Relaxed structures from a DFT study of the solute Ag on the (111) surface of Ni (Fm-3m); unreconstructed, with the A step (close-packed, with a square microfacet), on the vicinal (557) surface with terraces 12.0 Å wide, one Ag per 7.3 Å of step

They can include metastable forms, forms that only their symmetry keeps from distorting, and reference structures, such as a clean host or a free molecule. Many lattices were held, and may come from another functional.

A slab (1 Ag and 83 Ni atoms, net moment 55 μB), relaxed in PBEsol with the first 42 atoms held:
84
Lattice="7.3442 0 0 3.6721 12.179 0 0 0 23.4" pbc="T T F"
Ni 3.06 8.304 5.503
Ni 5.508 8.304 5.503
Ni 7.956 8.304 5.503
Ni 4.284 10.395 5.851
Ni 6.732 10.395 5.851
Ni 9.18 10.395 5.851
Ni 1.836 0.308 6.199
Ni 4.284 0.308 6.199
Ni 6.732 0.308 6.199
Ni 3.06 2.399 6.546
Ni 5.508 2.399 6.546
Ni 7.956 2.399 6.546
Ni 1.836 4.49 6.894
Ni 4.284 4.49 6.894
Ni 6.732 4.49 6.894
Ni 3.06 6.582 7.242
Ni 5.508 6.582 7.242
Ni 7.956 6.582 7.242
Ni 4.284 8.673 7.59
Ni 6.732 8.673 7.59
Ni 9.18 8.673 7.59
Ni 5.508 10.764 7.938
Ni 7.956 10.764 7.938
Ni 10.404 10.764 7.938
Ni 0.612 0.677 8.286
Ni 3.06 0.677 8.286
Ni 5.508 0.677 8.286
Ni 1.836 2.768 8.634
Ni 4.284 2.768 8.634
Ni 6.732 2.768 8.634
Ni 3.06 4.859 8.982
Ni 5.508 4.859 8.982
Ni 7.956 4.859 8.982
Ni 4.284 6.951 9.33
Ni 6.732 6.951 9.33
Ni 9.18 6.951 9.33
Ni 3.06 9.042 9.678
Ni 5.508 9.042 9.678
Ni 7.956 9.042 9.678
Ni 4.284 11.133 10.026
Ni 6.732 11.133 10.026
Ni 9.18 11.133 10.026
Ni 1.836 1.046 10.363
Ni 4.284 1.046 10.363
Ni 6.732 1.043 10.367
Ni 3.06 3.136 10.712
Ni 5.508 3.136 10.711
Ni 7.957 3.136 10.711
Ni 1.836 5.234 11.074
Ni 4.284 5.234 11.074
Ni 6.732 5.23 11.071
Ni 3.06 7.315 11.425
Ni 5.51 7.314 11.412
Ni 7.954 7.314 11.412
Ni 4.274 9.406 11.79
Ni 6.732 9.405 11.751
Ni 9.191 9.406 11.79
Ni 5.506 11.499 12.106
Ni 7.958 11.499 12.106
Ni 10.404 11.487 12.133
Ni 0.611 1.414 12.435
Ni 3.06 1.413 12.439
Ni 5.509 1.414 12.435
Ni 1.836 3.523 12.779
Ni 4.284 3.523 12.779
Ni 6.732 3.522 12.778
Ni 3.06 5.603 13.202
Ni 5.515 5.604 13.195
Ni 7.949 5.604 13.195
Ni 4.311 7.637 13.471
Ni 9.154 7.637 13.471
Ni 6.732 7.692 13.474
Ni 5.557 9.792 13.819
Ni 7.907 9.792 13.819
Ni 4.316 11.93 14.173
Ni 6.732 11.89 14.17
Ni 9.148 11.93 14.173
Ag 3.06 9.711 14.273
Ni 1.839 1.789 14.503
Ni 4.281 1.789 14.503
Ni 6.732 1.782 14.496
Ni 3.06 3.819 14.789
Ni 5.509 3.819 14.786
Ni 7.956 3.819 14.786

A slab (1 Ag and 83 Ni atoms, net moment 55 μB), relaxed in PBEsol with the first 42 atoms held:
84
Lattice="7.3442 0 0 3.6721 12.179 0 0 0 23.4" pbc="T T F"
Ni 3.06 8.304 5.503
Ni 5.508 8.304 5.503
Ni 7.956 8.304 5.503
Ni 4.284 10.395 5.851
Ni 6.732 10.395 5.851
Ni 9.18 10.395 5.851
Ni 1.836 0.308 6.199
Ni 4.284 0.308 6.199
Ni 6.732 0.308 6.199
Ni 3.06 2.399 6.546
Ni 5.508 2.399 6.546
Ni 7.956 2.399 6.546
Ni 1.836 4.49 6.894
Ni 4.284 4.49 6.894
Ni 6.732 4.49 6.894
Ni 3.06 6.582 7.242
Ni 5.508 6.582 7.242
Ni 7.956 6.582 7.242
Ni 4.284 8.673 7.59
Ni 6.732 8.673 7.59
Ni 9.18 8.673 7.59
Ni 5.508 10.764 7.938
Ni 7.956 10.764 7.938
Ni 10.404 10.764 7.938
Ni 0.612 0.677 8.286
Ni 3.06 0.677 8.286
Ni 5.508 0.677 8.286
Ni 1.836 2.768 8.634
Ni 4.284 2.768 8.634
Ni 6.732 2.768 8.634
Ni 3.06 4.859 8.982
Ni 5.508 4.859 8.982
Ni 7.956 4.859 8.982
Ni 4.284 6.951 9.33
Ni 6.732 6.951 9.33
Ni 9.18 6.951 9.33
Ni 3.06 9.042 9.678
Ni 5.508 9.042 9.678
Ni 7.956 9.042 9.678
Ni 4.284 11.133 10.026
Ni 6.732 11.133 10.026
Ni 9.18 11.133 10.026
Ni 1.835 1.049 10.364
Ni 4.284 1.048 10.361
Ni 6.734 1.049 10.364
Ni 3.058 3.139 10.716
Ni 5.51 3.139 10.716
Ni 7.956 3.142 10.724
Ni 1.834 5.233 11.09
Ni 4.284 5.233 11.067
Ni 6.735 5.233 11.09
Ni 3.057 7.319 11.424
Ni 5.511 7.319 11.424
Ni 7.956 7.32 11.441
Ni 4.284 9.417 11.765
Ni 6.732 9.425 11.756
Ni 9.18 9.425 11.756
Ni 5.507 11.51 12.105
Ni 7.956 11.511 12.101
Ni 10.406 11.51 12.105
Ni 0.612 1.409 12.449
Ni 3.064 1.41 12.436
Ni 5.504 1.41 12.436
Ni 1.84 3.494 12.803
Ni 4.284 3.529 12.784
Ni 6.728 3.494 12.803
Ni 3.112 5.636 13.194
Ni 5.456 5.636 13.194
Ni 4.284 7.728 13.492
Ni 6.684 7.797 13.492
Ni 9.228 7.797 13.492
Ag 7.956 5.648 13.585
Ni 3.066 9.816 13.83
Ni 5.502 9.816 13.83
Ni 7.956 9.805 13.822
Ni 4.284 11.863 14.172
Ni 6.742 11.863 14.165
Ni 9.171 11.863 14.165
Ni 1.865 1.703 14.506
Ni 6.703 1.703 14.506
Ni 4.284 1.76 14.498
Ni 3.047 3.793 14.788
Ni 5.522 3.793 14.788
Ni 7.956 3.585 14.924

A slab (1 Ag and 83 Ni atoms, net moment 55 μB), relaxed in PBEsol with the first 42 atoms held:
84
Lattice="7.3442 0 0 3.6721 12.179 0 0 0 23.4" pbc="T T F"
Ni 3.06 8.304 5.503
Ni 5.508 8.304 5.503
Ni 7.956 8.304 5.503
Ni 4.284 10.395 5.851
Ni 6.732 10.395 5.851
Ni 9.18 10.395 5.851
Ni 1.836 0.308 6.199
Ni 4.284 0.308 6.199
Ni 6.732 0.308 6.199
Ni 3.06 2.399 6.546
Ni 5.508 2.399 6.546
Ni 7.956 2.399 6.546
Ni 1.836 4.49 6.894
Ni 4.284 4.49 6.894
Ni 6.732 4.49 6.894
Ni 3.06 6.582 7.242
Ni 5.508 6.582 7.242
Ni 7.956 6.582 7.242
Ni 4.284 8.673 7.59
Ni 6.732 8.673 7.59
Ni 9.18 8.673 7.59
Ni 5.508 10.764 7.938
Ni 7.956 10.764 7.938
Ni 10.404 10.764 7.938
Ni 0.612 0.677 8.286
Ni 3.06 0.677 8.286
Ni 5.508 0.677 8.286
Ni 1.836 2.768 8.634
Ni 4.284 2.768 8.634
Ni 6.732 2.768 8.634
Ni 3.06 4.859 8.982
Ni 5.508 4.859 8.982
Ni 7.956 4.859 8.982
Ni 4.284 6.951 9.33
Ni 6.732 6.951 9.33
Ni 9.18 6.951 9.33
Ni 3.06 9.042 9.678
Ni 5.508 9.042 9.678
Ni 7.956 9.042 9.678
Ni 4.284 11.133 10.026
Ni 6.732 11.133 10.026
Ni 9.18 11.133 10.026
Ni 1.835 1.047 10.366
Ni 4.284 1.047 10.367
Ni 6.733 1.047 10.366
Ni 3.056 3.137 10.715
Ni 5.512 3.137 10.715
Ni 7.956 3.136 10.724
Ni 1.838 5.231 11.078
Ni 4.284 5.236 11.076
Ni 6.731 5.231 11.078
Ni 3.059 7.314 11.427
Ni 5.509 7.314 11.427
Ni 7.956 7.321 11.418
Ni 4.284 9.407 11.767
Ni 6.731 9.411 11.766
Ni 9.181 9.411 11.766
Ni 5.507 11.502 12.106
Ni 7.956 11.503 12.105
Ni 10.405 11.502 12.106
Ni 0.612 1.417 12.45
Ni 3.056 1.416 12.441
Ni 5.512 1.416 12.441
Ni 1.824 3.53 12.809
Ni 4.284 3.519 12.762
Ni 6.745 3.53 12.809
Ni 3.06 5.613 13.21
Ni 5.508 5.613 13.21
Ni 7.956 5.653 13.159
Ni 4.284 7.698 13.486
Ni 6.729 7.707 13.487
Ni 9.184 7.707 13.487
Ni 3.062 9.782 13.827
Ni 5.506 9.782 13.827
Ni 7.956 9.788 13.826
Ni 4.284 11.865 14.168
Ni 6.726 11.858 14.165
Ni 9.186 11.858 14.165
Ni 1.843 1.742 14.502
Ni 4.284 1.724 14.492
Ni 6.725 1.742 14.502
Ni 3.127 3.777 14.783
Ni 5.442 3.777 14.783
Ag 7.956 3.987 15.142

A slab (1 Ag and 84 Ni atoms, net moment 55.6 μB), relaxed in PBEsol with the first 42 atoms held:
85
Lattice="7.3442 0 0 3.6721 12.179 0 0 0 23.4" pbc="T T F"
Ni 3.06 8.304 5.503
Ni 5.508 8.304 5.503
Ni 7.956 8.304 5.503
Ni 4.284 10.395 5.851
Ni 6.732 10.395 5.851
Ni 9.18 10.395 5.851
Ni 1.836 0.308 6.199
Ni 4.284 0.308 6.199
Ni 6.732 0.308 6.199
Ni 3.06 2.399 6.546
Ni 5.508 2.399 6.546
Ni 7.956 2.399 6.546
Ni 1.836 4.49 6.894
Ni 4.284 4.49 6.894
Ni 6.732 4.49 6.894
Ni 3.06 6.582 7.242
Ni 5.508 6.582 7.242
Ni 7.956 6.582 7.242
Ni 4.284 8.673 7.59
Ni 6.732 8.673 7.59
Ni 9.18 8.673 7.59
Ni 5.508 10.764 7.938
Ni 7.956 10.764 7.938
Ni 10.404 10.764 7.938
Ni 0.612 0.677 8.286
Ni 3.06 0.677 8.286
Ni 5.508 0.677 8.286
Ni 1.836 2.768 8.634
Ni 4.284 2.768 8.634
Ni 6.732 2.768 8.634
Ni 3.06 4.859 8.982
Ni 5.508 4.859 8.982
Ni 7.956 4.859 8.982
Ni 4.284 6.951 9.33
Ni 6.732 6.951 9.33
Ni 9.18 6.951 9.33
Ni 3.06 9.042 9.678
Ni 5.508 9.042 9.678
Ni 7.956 9.042 9.678
Ni 4.284 11.133 10.026
Ni 6.732 11.133 10.026
Ni 9.18 11.133 10.026
Ni 1.836 1.045 10.366
Ni 4.284 1.045 10.366
Ni 6.732 1.046 10.367
Ni 3.06 3.137 10.712
Ni 5.509 3.138 10.718
Ni 7.955 3.138 10.718
Ni 1.836 5.234 11.082
Ni 4.284 5.234 11.082
Ni 6.732 5.233 11.078
Ni 3.06 7.316 11.437
Ni 5.508 7.318 11.425
Ni 7.957 7.318 11.425
Ni 4.285 9.407 11.771
Ni 6.732 9.412 11.765
Ni 9.18 9.407 11.771
Ni 5.508 11.502 12.108
Ni 7.957 11.502 12.108
Ni 10.404 11.501 12.106
Ni 0.611 1.413 12.445
Ni 3.06 1.413 12.444
Ni 5.509 1.413 12.445
Ni 1.838 3.522 12.787
Ni 4.283 3.522 12.787
Ni 6.732 3.52 12.793
Ni 3.06 5.618 13.212
Ni 5.486 5.616 13.191
Ni 7.979 5.616 13.191
Ni 4.286 7.703 13.506
Ni 6.732 7.727 13.486
Ni 9.179 7.703 13.506
Ni 3.06 9.789 13.828
Ni 5.507 9.792 13.832
Ni 7.957 9.792 13.832
Ni 4.284 11.872 14.168
Ni 6.732 11.87 14.168
Ni 9.18 11.872 14.168
Ni 1.837 1.759 14.503
Ni 4.283 1.759 14.503
Ni 6.732 1.755 14.508
Ni 3.06 3.798 14.797
Ni 5.502 3.786 14.816
Ni 7.962 3.786 14.816
Ag 6.732 6.02 15.423

A slab (1 Ag and 84 Ni atoms, net moment 55.7 μB), relaxed in PBEsol with the first 42 atoms held:
85
Lattice="7.3442 0 0 3.6721 12.179 0 0 0 23.4" pbc="T T F"
Ni 3.06 8.304 5.503
Ni 5.508 8.304 5.503
Ni 7.956 8.304 5.503
Ni 4.284 10.395 5.851
Ni 6.732 10.395 5.851
Ni 9.18 10.395 5.851
Ni 1.836 0.308 6.199
Ni 4.284 0.308 6.199
Ni 6.732 0.308 6.199
Ni 3.06 2.399 6.546
Ni 5.508 2.399 6.546
Ni 7.956 2.399 6.546
Ni 1.836 4.49 6.894
Ni 4.284 4.49 6.894
Ni 6.732 4.49 6.894
Ni 3.06 6.582 7.242
Ni 5.508 6.582 7.242
Ni 7.956 6.582 7.242
Ni 4.284 8.673 7.59
Ni 6.732 8.673 7.59
Ni 9.18 8.673 7.59
Ni 5.508 10.764 7.938
Ni 7.956 10.764 7.938
Ni 10.404 10.764 7.938
Ni 0.612 0.677 8.286
Ni 3.06 0.677 8.286
Ni 5.508 0.677 8.286
Ni 1.836 2.768 8.634
Ni 4.284 2.768 8.634
Ni 6.732 2.768 8.634
Ni 3.06 4.859 8.982
Ni 5.508 4.859 8.982
Ni 7.956 4.859 8.982
Ni 4.284 6.951 9.33
Ni 6.732 6.951 9.33
Ni 9.18 6.951 9.33
Ni 3.06 9.042 9.678
Ni 5.508 9.042 9.678
Ni 7.956 9.042 9.678
Ni 4.284 11.133 10.026
Ni 6.732 11.133 10.026
Ni 9.18 11.133 10.026
Ni 1.836 1.049 10.365
Ni 4.284 1.046 10.369
Ni 6.732 1.049 10.365
Ni 3.06 3.136 10.715
Ni 5.508 3.136 10.715
Ni 7.956 3.14 10.711
Ni 1.837 5.235 11.081
Ni 4.284 5.235 11.081
Ni 6.731 5.235 11.081
Ni 3.063 7.316 11.433
Ni 5.506 7.316 11.433
Ni 7.956 7.314 11.43
Ni 4.284 9.409 11.76
Ni 6.733 9.409 11.77
Ni 9.18 9.409 11.77
Ni 5.51 11.502 12.102
Ni 7.956 11.502 12.12
Ni 10.402 11.502 12.102
Ni 0.612 1.411 12.442
Ni 3.059 1.407 12.449
Ni 5.509 1.407 12.449
Ni 1.836 3.523 12.784
Ni 4.284 3.523 12.784
Ni 6.732 3.523 12.784
Ni 3.061 5.617 13.211
Ni 5.507 5.617 13.211
Ni 7.956 5.614 13.212
Ni 4.284 7.701 13.507
Ni 6.736 7.691 13.491
Ni 9.177 7.691 13.491
Ni 3.037 9.77 13.813
Ni 5.531 9.77 13.813
Ni 7.956 9.779 13.832
Ni 4.284 11.897 14.161
Ni 6.726 11.863 14.188
Ni 9.186 11.863 14.188
Ni 1.838 1.766 14.506
Ni 4.284 1.757 14.505
Ni 6.73 1.766 14.506
Ni 3.062 3.798 14.788
Ni 5.507 3.798 14.788
Ni 7.956 3.8 14.788
Ag 4.284 10.142 15.98

A slab (1 Ag and 84 Ni atoms, net moment 55.6 μB), relaxed in PBEsol with the first 42 atoms held:
85
Lattice="7.3442 0 0 3.6721 12.179 0 0 0 23.4" pbc="T T F"
Ni 3.06 8.304 5.503
Ni 5.508 8.304 5.503
Ni 7.956 8.304 5.503
Ni 4.284 10.395 5.851
Ni 6.732 10.395 5.851
Ni 9.18 10.395 5.851
Ni 1.836 0.308 6.199
Ni 4.284 0.308 6.199
Ni 6.732 0.308 6.199
Ni 3.06 2.399 6.546
Ni 5.508 2.399 6.546
Ni 7.956 2.399 6.546
Ni 1.836 4.49 6.894
Ni 4.284 4.49 6.894
Ni 6.732 4.49 6.894
Ni 3.06 6.582 7.242
Ni 5.508 6.582 7.242
Ni 7.956 6.582 7.242
Ni 4.284 8.673 7.59
Ni 6.732 8.673 7.59
Ni 9.18 8.673 7.59
Ni 5.508 10.764 7.938
Ni 7.956 10.764 7.938
Ni 10.404 10.764 7.938
Ni 0.612 0.677 8.286
Ni 3.06 0.677 8.286
Ni 5.508 0.677 8.286
Ni 1.836 2.768 8.634
Ni 4.284 2.768 8.634
Ni 6.732 2.768 8.634
Ni 3.06 4.859 8.982
Ni 5.508 4.859 8.982
Ni 7.956 4.859 8.982
Ni 4.284 6.951 9.33
Ni 6.732 6.951 9.33
Ni 9.18 6.951 9.33
Ni 3.06 9.042 9.678
Ni 5.508 9.042 9.678
Ni 7.956 9.042 9.678
Ni 4.284 11.133 10.026
Ni 6.732 11.133 10.026
Ni 9.18 11.133 10.026
Ni 1.836 1.046 10.366
Ni 4.284 1.049 10.364
Ni 6.732 1.049 10.364
Ni 3.06 3.137 10.714
Ni 5.508 3.135 10.716
Ni 7.956 3.137 10.714
Ni 1.836 5.237 11.082
Ni 4.285 5.235 11.082
Ni 6.732 5.235 11.082
Ni 3.062 7.314 11.427
Ni 5.508 7.317 11.443
Ni 7.954 7.314 11.427
Ni 4.285 9.408 11.769
Ni 6.731 9.408 11.769
Ni 9.18 9.411 11.754
Ni 5.508 11.5 12.108
Ni 7.956 11.502 12.106
Ni 10.404 11.502 12.106
Ni 0.612 1.411 12.443
Ni 3.06 1.411 12.443
Ni 5.508 1.404 12.449
Ni 1.836 3.523 12.783
Ni 4.285 3.522 12.784
Ni 6.732 3.522 12.784
Ni 3.063 5.613 13.213
Ni 5.508 5.616 13.214
Ni 7.953 5.613 13.213
Ni 4.283 7.698 13.509
Ni 6.734 7.698 13.509
Ni 9.18 7.681 13.471
Ni 3.079 9.799 13.818
Ni 5.508 9.787 13.83
Ni 7.937 9.799 13.818
Ni 4.285 11.876 14.169
Ni 6.731 11.876 14.169
Ni 9.18 11.864 14.185
Ni 1.836 1.76 14.503
Ni 4.284 1.759 14.505
Ni 6.732 1.759 14.505
Ni 3.06 3.795 14.788
Ni 5.508 3.796 14.788
Ni 7.956 3.795 14.788
Ag 9.18 8.748 15.761
